Relaxed crystal structures

ZrNiSi (P-62m), relaxed in r2SCAN:
{"group": "P-62m", "cell": {"a": 6.362, "c": 3.82}, "sites": [["Zr", "3g", 0.5802, 0, 0.5], ["Ni", "3f", 0.2444, 0, 0], ["Si", "2c", "1/3", "2/3", 0], ["Si", "1b", 0, 0, 0.5]]}
